Relaxed structures: Pm-3m NbIr3(111) on Pm-3m NbRh3(111)

1 cell of NbIr3(111) on 1 of NbRh3(111), with [1-10] along [10-1]; the film is strained by −0.7% and −0.7% in the plane and +0.5% along its normal. The learned potential PET-MAD placed the film on the substrate, for up to three pairs of terminations. DFT then relaxed up to 6 Å on each side of the interface, with the rest of the substrate held and the rest of the film rigid, and the same atoms of each slab alone.

The interface (18 Ir, 12 Nb and 18 Rh atoms), relaxed in r2SCAN+rVV10:
48
Lattice="5.4584 0 0 -2.7292 4.7271 0 0 0 38.4" pbc="T T F"
Rh 0.001 1.598 6.957
Rh -1.35 3.929 6.954
Rh 1.344 3.933 6.954
Nb 2.73 1.577 7.054
Nb -0.005 3.155 9.057
Rh 1.36 0.788 9.161
Rh 4.095 0.787 9.162
Rh 2.728 3.155 9.161
Nb 0 0 11.381
Rh 2.729 0 11.381
Rh -1.365 2.364 11.381
Rh 1.365 2.364 11.381
Rh 0 1.577 13.591
Nb 2.733 1.574 13.57
Rh -1.363 3.938 13.593
Rh 1.364 3.938 13.591
Rh 1.359 0.786 15.804
Rh 4.103 0.782 15.805
Rh 2.727 3.156 15.803
Nb -0.001 3.152 15.874
Rh 2.731 0.038 18.039
Rh 1.4 2.343 18.038
Rh 4.061 2.342 18.039
Nb -2.723 4.723 18.02
Nb 0.002 3.15 20.204
Ir 1.361 0.785 20.28
Ir 4.1 0.784 20.282
Ir 2.729 3.155 20.28
Ir 0 1.579 22.516
Nb 2.73 1.575 22.526
Ir -1.364 3.938 22.515
Ir 1.362 3.937 22.515
Nb 5.458 0 24.77
Ir -1.363 2.364 24.765
Ir 1.365 2.363 24.768
Ir 0 4.725 24.766
Ir 1.363 0.79 27.02
Ir 4.09 0.788 27.019
Nb -0.002 3.152 27.02
Ir 2.727 3.152 27.021
Ir -0.003 1.573 29.278
Nb 2.724 1.578 29.327
Ir -1.371 3.94 29.279
Ir 1.364 3.942 29.277
Ir 2.728 0.032 31.459
Ir 1.39 2.346 31.457
Ir 4.064 2.343 31.459
Nb -2.729 4.726 31.484

The strained slab of Pm-3m NbIr3(111) alone (18 Ir and 6 Nb atoms), relaxed in r2SCAN+rVV10:
24
Lattice="5.4584 0 0 -2.7292 4.7271 0 0 0 25.6" pbc="T T F"
Ir 1.395 0.796 7.219
Ir 4.067 0.802 7.218
Nb 0.016 3.141 7.223
Ir 2.736 3.119 7.219
Nb 2.725 1.577 9.335
Ir -0.002 1.581 9.418
Ir -1.362 3.937 9.42
Ir 1.358 3.937 9.418
Ir -1.361 2.361 11.66
Ir 1.368 2.361 11.659
Nb -2.726 4.724 11.693
Ir 0.002 4.723 11.66
Ir 1.363 0.789 13.914
Ir 4.091 0.787 13.913
Nb -0.002 3.151 13.914
Ir 2.727 3.151 13.914
Ir -0.003 1.573 16.172
Nb 2.724 1.577 16.221
Ir -1.371 3.939 16.172
Ir 1.364 3.941 16.171
Ir 2.728 0.031 18.352
Ir 1.39 2.345 18.351
Ir 4.064 2.342 18.353
Nb -2.729 4.725 18.377
